Relaxed structures from a DFT study of F at the asymmetric 52.2° grain boundary (3 -4 0)/(2 -11 10) (Σ75) in CsCl-type RuAl

They can include metastable forms and reference structures, such as a clean host or a free molecule. Learned potentials proposed many of the starting structures, and made any amorphous part.

A form of the boundary (Al153F8Ru153), relaxed in r2SCAN:
314
Lattice="8.9491 0 -0.0011 -2.983 14.9152 -0.0028 -0.9541 -7.9714 31.8241" pbc="T T T"
Ru 4.473 7.45 -0.001
Ru -1.492 7.458 0
Ru 1.489 7.459 0.002
Al 2.984 5.37 0.342
Al 5.98 5.369 0.349
Al -0.016 5.368 0.353
Ru 4.473 3.275 0.647
Ru 7.454 3.268 0.646
Ru 1.495 3.269 0.657
Al -0.003 1.198 0.942
Al 2.993 1.201 0.94
Al 5.959 1.197 0.946
Ru -1.482 14.038 1.181
Ru 1.484 14.033 1.186
Ru 4.473 14.041 1.185
Al 0.004 11.935 1.436
Al 2.982 11.939 1.435
Al 5.965 11.941 1.42
Ru -1.491 9.844 1.715
Ru 1.488 9.839 1.722
Ru 4.478 9.842 1.707
Al -0.002 7.742 2.086
Al 2.981 7.746 2.082
Al 5.966 7.741 2.072
Ru 1.478 5.645 2.401
Ru 4.484 5.65 2.398
Ru 7.457 5.653 2.452
Al -0.027 3.572 2.748
Al 5.966 3.582 2.741
Al 3.001 3.577 2.763
Ru 1.501 1.51 3.055
Ru 4.479 1.513 3.086
Ru 7.442 1.501 3.064
Al 2.987 -0.557 3.327
Al 5.948 -0.566 3.305
Al 0.019 -0.55 3.31
Ru -1.494 12.276 3.496
Ru 1.486 12.258 3.511
Ru 4.488 12.275 3.491
Al -0.012 10.127 3.742
Al 2.993 10.123 3.733
Al 5.966 10.138 3.727
Ru -1.514 8.013 4.189
Ru 1.487 8.028 4.175
Ru 4.487 8.05 4.154
Al 2.993 5.933 4.384
Al 0.013 5.943 4.519
Al 5.938 5.962 4.509
Ru 1.451 3.858 4.839
Ru 7.418 3.834 4.913
Ru 4.539 3.875 4.906
Al 0.016 1.774 5.206
Al 2.988 1.783 5.221
Al 5.941 1.798 5.315
Ru 7.461 -0.242 5.407
Ru 1.506 -0.257 5.504
Ru 4.467 -0.269 5.479
Al 3.011 12.59 5.524
Al -2.957 12.594 5.568
Al -0.038 12.577 5.56
Ru -1.516 10.44 5.788
Ru 1.504 10.473 5.757
Ru 4.49 10.487 5.771
Al 0.008 8.408 6.107
Al 3.014 8.439 6.221
Al 5.901 8.396 6.195
Ru 4.245 6.24 6.591
Ru 1.804 6.251 6.593
Al 2.927 3.943 6.768
Al -0.016 3.937 6.856
Al 5.916 4.048 7.148
Al 0.005 0.015 7.528
Al 5.988 0.04 7.512
Al 3.01 -0.021 7.649
Ru 1.495 2.084 7.607
Ru 7.45 2.061 7.597
F 6.319 5.731 7.593
Al 0.027 10.823 7.61
Al 3.013 10.793 7.663
Al 5.951 10.796 7.708
Ru 1.542 12.827 7.663
Ru 4.448 12.887 7.654
Ru 4.45 2.11 7.787
F -0.481 7.855 7.768
Ru -1.481 12.793 7.831
F -0.22 5.37 7.901
F 6.119 8.14 8.056
Ru 3.59 4.936 8.817
Ru 2.692 7.734 8.859
Al 1.206 5.662 8.999
Al 5.091 7.005 9.039
Al 0.247 8.346 9.329
Ru 1.457 10.514 9.577
Al 4.049 9.708 9.709
Ru 5.948 -2.268 9.757
Ru 7.508 -0.193 9.784
Ru 5.423 11.847 9.817
Ru 3.36 -1.786 9.926
Ru 4.931 0.168 9.879
Al -0.007 1.942 9.896
Al -1.122 11.03 9.867
Al 0.968 -1.02 10.043
Ru 2.486 1.058 9.98
Ru 6.467 2.541 10.034
Al 4.033 3.011 10.355
Ru 1.587 3.785 10.514
Al -0.924 4.566 10.741
Ru 5.522 5.154 10.756
Al 3.022 6.019 11.006
Ru 0.533 6.655 11.096
Al -1.95 7.258 11.216
Ru 4.559 7.997 11.318
Al 2.078 8.735 11.401
Ru -0.474 9.343 11.508
Al 5.988 10.094 11.646
Ru 3.474 10.935 11.736
Al 0.96 11.516 11.842
Ru 1.463 -2.678 11.945
Al 7.96 -1.895 11.991
Ru 5.463 -1.26 12.004
Al 2.948 -0.562 12.139
Ru 0.483 0.202 12.105
Al 6.953 0.863 12.175
Ru 4.506 1.44 12.262
Al 2.04 2.175 12.459
Ru -0.461 2.853 12.504
Al 6.014 3.526 12.669
Ru 3.544 4.219 12.757
Al 1.06 4.899 12.895
Ru -1.437 5.605 13.037
Al 5.033 6.276 13.139
Ru 2.527 7.02 13.271
Al 0.037 7.71 13.407
Ru -2.458 8.4 13.46
Al 4.013 9.121 13.59
Ru 1.531 9.821 13.664
Al -0.972 10.506 13.766
Ru 5.478 11.248 13.858
Al 5.972 -2.983 13.989
Ru 3.495 -2.257 14.029
Al 0.976 -1.518 14.133
Ru 7.433 -0.845 14.179
Al 4.955 -0.151 14.321
Ru 2.489 0.532 14.384
Al 0.007 1.213 14.483
Ru 6.47 1.889 14.565
Al 3.996 2.585 14.68
Ru 1.517 3.266 14.792
Al -0.964 3.937 14.895
Ru 5.506 4.633 15.021
Al 3.027 5.318 15.1
Ru 0.538 6.007 15.227
Al -1.948 6.709 15.336
Ru 4.515 7.401 15.436
Al 2.031 8.107 15.539
Ru -0.464 8.81 15.634
Al -2.953 9.499 15.724
Ru 3.506 10.217 15.843
Al 1.013 10.926 15.911
Ru 1.503 -3.28 15.982
Al 7.961 -2.562 16.101
Ru 5.473 -1.873 16.191
Al 2.977 -1.17 16.286
Ru 0.493 -0.464 16.389
Al 6.956 0.228 16.489
Ru 4.471 0.93 16.598
Al 1.981 1.619 16.725
Ru -0.497 2.304 16.805
Al 5.972 3 16.93
Ru 3.491 3.671 17.033
Al 1.012 4.352 17.145
Ru -1.462 5.048 17.26
Al 5.001 5.724 17.342
Ru 2.519 6.405 17.441
Al 0.053 7.088 17.504
Ru -2.425 7.782 17.646
Al 4.032 8.455 17.692
Ru 1.513 9.194 17.796
Al -0.964 9.92 17.836
Ru -0.47 -4.311 17.967
Al 5.98 -3.569 18.059
Ru 3.478 -2.884 18.161
Al 0.996 -2.184 18.235
Ru 7.466 -1.463 18.365
Al 4.971 -0.772 18.418
Ru 2.481 -0.083 18.554
Al -0.025 0.661 18.686
Ru 6.445 1.332 18.788
Al 3.948 2.038 18.93
Ru 1.464 2.719 19.068
Al -1.006 3.411 19.156
Ru 5.469 4.084 19.321
Al 2.968 4.762 19.366
Ru 0.502 5.497 19.563
Al -1.945 6.074 19.65
Ru 4.525 6.735 19.72
Al 2.06 7.499 19.686
Ru -0.455 8.197 19.821
Al -2.952 8.832 19.834
Ru 3.545 9.615 19.88
Al 4.048 -4.579 19.983
Ru 1.535 -3.998 20.089
Al -0.98 -3.157 20.179
Ru 5.482 -2.406 20.317
Al 2.93 -1.798 20.424
Ru 0.449 -1.06 20.507
Al 6.958 -0.321 20.609
Ru 4.475 0.282 20.729
Al 1.986 0.918 20.819
Ru -0.514 1.783 21.069
Al 5.932 2.371 21.084
Ru 3.421 3.153 21.311
Al 0.976 3.926 21.47
Ru -1.459 4.396 21.791
Ru 2.523 5.879 21.845
Al 4.04 7.957 21.782
Al 5.015 4.995 21.929
Ru 0.078 6.769 21.946
Ru 1.648 8.723 21.899
Ru -0.415 -4.91 22.008
Al 6.13 -4.093 21.958
Ru -2.5 7.13 22.041
Al 0.96 -2.771 22.116
Ru -0.94 9.205 22.068
Ru 3.551 -3.577 22.248
Al 4.761 -1.409 22.496
Al -0.083 -0.067 22.786
Al 3.802 1.275 22.826
Ru 2.316 -0.797 22.966
Ru 1.418 2.001 23.008
F -1.111 -1.203 23.77
F 5.228 1.567 23.924
Ru 6.489 -5.856 23.994
Ru 0.559 4.827 24.038
Al -0.943 -3.859 24.117
F 5.489 -0.918 24.057
Ru 0.56 -5.95 24.171
Ru 3.467 -5.89 24.162
Al 1.995 -3.856 24.162
Al 4.982 -3.886 24.215
F -1.311 1.206 24.232
Ru -2.442 4.876 24.228
Ru 3.514 4.853 24.218
Al 1.998 6.958 24.176
Al -0.98 6.897 24.313
Al 5.003 6.922 24.297
Al -0.908 2.889 24.677
Al 5.024 3 24.969
Al 2.081 2.994 25.057
Ru 0.763 0.697 25.235
Ru 3.204 0.686 25.232
Al -0.893 -1.459 25.63
Al 1.994 -1.502 25.604
Al 5.001 -1.471 25.719
Ru 6.524 -3.502 26.037
Ru 0.518 -3.549 26.054
Ru 3.504 -3.536 26.068
Al 1.998 -5.653 26.301
Al 7.966 -5.657 26.257
Al 5.046 -5.64 26.265
Ru 0.541 7.206 26.347
Ru 3.502 7.194 26.322
Ru -2.453 7.179 26.418
Al -0.933 5.139 26.51
Al 2.021 5.154 26.605
Al 4.992 5.163 26.619
Ru -2.41 3.103 26.912
Ru 0.469 3.062 26.919
Ru 3.557 3.079 26.986
Al -0.93 0.975 27.316
Al 4.995 0.994 27.306
Al 2.015 1.004 27.441
Ru 3.521 -1.091 27.65
Ru 6.522 -1.076 27.636
Ru 0.522 -1.113 27.671
Al -0.958 -3.201 28.098
Al 2.016 -3.186 28.092
Al 5.02 -3.19 28.083
Ru 0.52 -5.338 28.334
Ru 3.523 -5.321 28.314
Ru 6.502 -5.339 28.329
Al -0.94 7.503 28.52
Al 2.021 7.494 28.498
Al 4.989 7.487 28.515
Ru 0.529 5.424 28.739
Ru -2.434 5.436 28.761
Ru 3.507 5.427 28.77
Al -0.958 3.355 29.084
Al 2.007 3.36 29.062
Al 5.035 3.366 29.077
Ru -2.449 1.284 29.373
Ru 0.524 1.287 29.427
Ru 3.53 1.292 29.424
Al 2.027 -0.809 29.743
Al 5.011 -0.805 29.739
Al -0.958 -0.804 29.753
Ru 0.531 -2.905 30.118
Ru 3.52 -2.902 30.104
Ru 6.5 -2.907 30.11
Al -0.957 -5.004 30.405
Al 2.026 -5.002 30.39
Al 5.004 -4.998 30.389
Ru 0.535 -7.104 30.64
Ru 3.524 -7.096 30.639
Ru 6.49 -7.101 30.645
Al -0.951 5.74 30.879
Al 2.015 5.736 30.885
Al 5.011 5.739 30.883
Ru -2.446 3.669 31.18
Ru 0.535 3.662 31.178
Ru 3.513 3.668 31.169
Al -0.972 1.568 31.476
Al 2.025 1.567 31.483
Al 5.024 1.569 31.472

A form of the boundary (Al153F8Ru153), relaxed in r2SCAN:
314
Lattice="8.9491 0 -0.0013 -2.983 14.9152 -0.0101 -0.9254 -7.6162 31.8526" pbc="T T T"
Ru 4.474 7.435 -0.009
Ru -1.491 7.458 0
Ru 1.488 7.458 0.003
Al 2.986 5.372 0.349
Al -0.016 5.368 0.365
Al 5.98 5.368 0.357
Ru 1.498 3.272 0.666
Ru 4.47 3.275 0.658
Ru 7.455 3.269 0.656
Al -0.002 1.199 0.941
Al 2.989 1.199 0.937
Al 5.962 1.198 0.945
Ru -1.486 14.038 1.182
Ru 1.486 14.035 1.188
Ru 4.472 14.042 1.189
Al 0.002 11.936 1.425
Al 2.983 11.938 1.43
Al 5.962 11.941 1.413
Ru -1.496 9.844 1.704
Ru 1.487 9.841 1.713
Ru 4.482 9.842 1.696
Al -0.008 7.739 2.079
Al 2.986 7.744 2.075
Al 5.972 7.736 2.067
Ru 1.483 5.643 2.412
Ru 4.485 5.648 2.407
Ru 7.459 5.647 2.461
Al -0.02 3.573 2.767
Al 3 3.578 2.786
Al 5.964 3.578 2.757
Ru 1.499 1.513 3.054
Ru 4.476 1.512 3.078
Ru 7.446 1.502 3.065
Al 2.987 -0.553 3.326
Al 5.946 -0.561 3.313
Al 0.014 -0.547 3.313
Ru -1.496 12.28 3.49
Ru 1.482 12.262 3.503
Ru 4.486 12.275 3.491
Al -0.029 10.128 3.721
Al 3.007 10.125 3.716
Al 5.965 10.143 3.722
Ru 1.483 8.036 4.147
Ru 4.498 8.053 4.138
Ru -1.508 8.011 4.191
Al 2.993 5.941 4.396
Al 0.018 5.941 4.528
Al 5.95 5.957 4.51
Ru 7.424 3.823 4.931
Ru 1.454 3.855 4.883
Ru 4.541 3.88 4.937
Al 0.006 1.775 5.206
Al 3.001 1.789 5.199
Al 5.929 1.784 5.279
Ru 7.455 -0.24 5.42
Ru 4.458 -0.277 5.502
Ru 1.508 -0.236 5.49
Al 3.002 12.576 5.518
Al -0.051 12.574 5.551
Al 5.998 12.597 5.562
Ru 1.491 10.453 5.705
Ru -1.517 10.43 5.784
Ru 4.493 10.486 5.775
Al 0.025 8.378 6.116
Al 3.014 8.415 6.172
Al 5.905 8.391 6.191
Ru 4.283 6.248 6.58
Ru 1.805 6.252 6.588
Al 2.932 3.946 6.821
Al -0.031 3.945 6.902
Al 5.93 4.031 7.182
Al -0.006 -0.013 7.509
Al 5.97 0.009 7.509
F 6.356 5.71 7.521
Al 2.947 10.699 7.629
Al 0.031 10.799 7.597
Ru 4.414 12.848 7.647
Al 2.975 -0.016 7.668
Ru 7.466 2.046 7.72
Ru 1.471 2.089 7.702
Al 5.972 10.816 7.728
Ru 1.509 12.78 7.663
Ru 4.445 2.107 7.821
F -0.481 7.935 7.817
Ru -1.492 12.806 7.801
F -0.179 5.437 7.88
F 6.123 8.153 8.053
Ru 3.574 5.095 8.807
Ru 2.681 7.96 8.829
Al 1.217 5.844 8.999
Al 5.039 7.142 9.084
Al 0.218 8.488 9.374
Ru 1.475 10.647 9.618
Ru 5.981 -2.246 9.732
Al 4.1 9.879 9.724
Ru 7.467 -0.099 9.772
Ru 5.483 11.977 9.824
Ru 3.461 -1.527 9.875
Ru 0.004 2.047 9.894
Al -1.023 11.277 9.874
Al 1.002 -0.856 9.984
Ru 2.495 1.218 10
Al 4.983 0.576 10.055
Ru 6.492 2.711 10.096
Al 3.997 3.225 10.412
Ru 1.528 3.906 10.49
Al -0.941 4.734 10.739
Ru 5.532 5.305 10.776
Al 3.043 6.181 11.011
Ru 0.544 6.793 11.105
Al -1.942 7.432 11.238
Ru 4.57 8.165 11.33
Al 2.087 8.878 11.424
Ru -0.453 9.527 11.53
Al -2.917 10.262 11.654
Ru 3.496 11.065 11.753
Ru 1.484 -2.479 11.948
Al 0.983 11.724 11.857
Al 7.97 -1.747 11.993
Ru 5.495 -1.104 11.974
Ru 0.489 0.372 12.071
Al 2.986 -0.392 12.16
Al 6.961 1.004 12.203
Ru 4.51 1.651 12.333
Al 2.042 2.344 12.471
Ru -0.46 3.004 12.476
Al 6.017 3.713 12.716
Ru 3.529 4.405 12.773
Al 1.057 5.061 12.915
Ru -1.421 5.769 13.049
Al 5.046 6.445 13.149
Ru 2.532 7.186 13.281
Al 0.048 7.879 13.418
Ru -2.444 8.572 13.48
Al 4.028 9.271 13.608
Ru 1.548 9.999 13.677
Al -0.961 10.688 13.778
Ru 5.49 11.412 13.866
Al 5.98 -2.777 13.968
Ru 3.502 -2.089 14.051
Al 0.997 -1.371 14.154
Ru 7.469 -0.677 14.193
Al 4.98 0.007 14.317
Ru 2.495 0.693 14.389
Al 0.021 1.381 14.467
Ru 6.498 2.06 14.576
Al 4.009 2.754 14.688
Ru 1.521 3.435 14.799
Al -0.957 4.117 14.922
Ru 5.508 4.814 15.041
Al 3.028 5.487 15.121
Ru 0.547 6.18 15.25
Al -1.936 6.88 15.349
Ru 4.522 7.562 15.451
Al 2.04 8.277 15.548
Ru -0.458 8.984 15.648
Al -2.947 9.67 15.739
Ru 3.517 10.4 15.836
Al 1.027 11.096 15.914
Ru 1.519 -3.124 16.011
Al 7.983 -2.394 16.108
Ru 5.494 -1.707 16.199
Al 2.997 -1.001 16.3
Ru 0.515 -0.286 16.396
Al 6.973 0.396 16.498
Ru 4.489 1.096 16.597
Al 2.008 1.79 16.726
Ru -0.472 2.463 16.806
Al 5.994 3.159 16.925
Ru 3.515 3.842 17.048
Al 1.027 4.523 17.159
Ru -1.462 5.216 17.272
Al 5.015 5.896 17.38
Ru 2.541 6.584 17.458
Al 0.057 7.27 17.531
Ru -2.433 7.953 17.654
Al 4.039 8.647 17.693
Ru 1.534 9.366 17.796
Al -0.944 10.053 17.879
Ru -0.454 -4.135 17.981
Al 5.997 -3.412 18.07
Ru 3.488 -2.722 18.171
Al 1.008 -1.994 18.239
Ru 7.48 -1.296 18.367
Al 4.989 -0.603 18.429
Ru 2.504 0.091 18.566
Al -0.01 0.831 18.698
Ru 6.457 1.507 18.798
Al 3.979 2.216 18.932
Ru 1.507 2.871 19.074
Al -0.981 3.564 19.131
Ru 5.496 4.273 19.372
Al 2.994 4.933 19.376
Ru 0.526 5.625 19.514
Al -1.925 6.273 19.644
Al 2.051 7.668 19.687
Ru 4.547 6.905 19.776
Ru -0.459 8.381 19.873
Al -2.934 9.024 19.854
Ru 3.552 9.755 19.899
Al 4.053 -4.447 19.991
Ru 1.54 -3.788 20.094
Al 7.953 -2.985 20.193
Ru 5.489 -2.25 20.317
Al 2.949 -1.601 20.424
Ru 0.467 -0.888 20.517
Al 6.978 -0.155 20.61
Ru 4.492 0.484 20.742
Al 1.993 1.095 20.836
Ru -0.496 1.972 21.071
Al 5.977 2.543 21.109
Ru 3.508 3.371 21.357
Al 1.039 4.051 21.435
Ru -1.456 4.566 21.751
Ru 2.541 6.059 21.847
Al 0.053 6.7 21.792
Al 4.034 8.133 21.863
Ru -0.447 -4.7 22.023
Al 6.059 -4 21.973
Ru 5.033 5.23 21.953
Ru 1.575 8.803 21.972
Al 0.936 -2.602 22.123
Ru -2.431 7.375 22.075
Ru -0.945 9.522 22.116
Ru 3.561 -3.37 22.229
Al 4.818 -1.211 22.473
Al -0.003 0.134 22.763
Al 3.819 1.433 22.848
Ru 2.355 -0.684 23.018
Ru 1.462 2.181 23.04
F -1.087 -0.877 23.794
Ru 6.529 -5.529 24.047
F 5.517 -0.658 24.03
F 5.215 1.839 23.967
Ru 0.591 5.17 24.026
Al -0.936 -3.539 24.119
Ru -2.43 5.231 24.127
Ru 3.565 5.187 24.145
Ru 0.622 -5.571 24.2
Ru 3.527 -5.503 24.184
Al 2.089 -3.422 24.218
Al 2.061 7.292 24.179
Al 5.005 -3.523 24.251
F -1.32 1.567 24.326
Al -0.934 7.268 24.338
Al 5.042 7.29 24.338
Al -0.894 3.245 24.665
Al 5.067 3.332 24.945
Al 2.105 3.33 25.026
Ru 0.753 1.028 25.267
Ru 3.231 1.024 25.259
Al -0.869 -1.114 25.657
Al 2.023 -1.139 25.675
Al 5.011 -1.102 25.731
Ru 0.543 -3.209 26.072
Ru 3.545 -3.176 26.142
Ru 6.553 -3.154 26.063
Al 2.034 -5.299 26.33
Al 5.087 -5.297 26.296
Al 7.988 -5.321 26.284
Ru 0.578 7.554 26.345
Ru -2.419 7.516 26.427
Ru 3.528 7.512 26.357
Al -0.893 5.493 26.568
Al 2.036 5.488 26.648
Al 5.03 5.502 26.641
Ru 0.495 3.397 26.91
Ru -2.388 3.454 26.916
Ru 3.582 3.422 26.964
Al -0.913 1.319 27.337
Al 5.018 1.335 27.319
Al 2.043 1.336 27.451
Ru 0.538 -0.776 27.709
Ru 3.554 -0.759 27.7
Ru 6.544 -0.735 27.656
Al -0.929 -2.866 28.125
Al 5.065 -2.852 28.126
Al 2.029 -2.848 28.131
Ru 3.554 -4.986 28.344
Ru 0.55 -4.998 28.356
Ru 6.533 -5.004 28.357
Al -0.91 7.838 28.534
Al 2.049 7.83 28.521
Al 5.022 7.823 28.534
Ru -2.41 5.775 28.782
Ru 0.56 5.764 28.769
Ru 3.537 5.764 28.793
Al -0.928 3.699 29.09
Al 2.036 3.699 29.061
Al 5.057 3.704 29.081
Ru -2.422 1.629 29.386
Ru 0.551 1.629 29.44
Ru 3.553 1.634 29.435
Al -0.936 -0.46 29.78
Al 2.05 -0.468 29.772
Al 5.044 -0.462 29.768
Ru 3.549 -2.565 30.134
Ru 6.533 -2.567 30.143
Ru 0.555 -2.565 30.151
Al -0.926 -4.665 30.435
Al 2.053 -4.661 30.418
Al 5.034 -4.66 30.422
Ru 0.564 -6.765 30.658
Ru 3.55 -6.759 30.66
Ru 6.522 -6.761 30.666
Al -0.926 6.078 30.903
Al 2.047 6.078 30.91
Al 5.038 6.077 30.906
Ru -2.419 4.007 31.191
Ru 0.566 4.002 31.19
Ru 3.538 4.005 31.181
Al -0.944 1.908 31.49
Al 2.05 1.905 31.498
Al 5.052 1.908 31.482
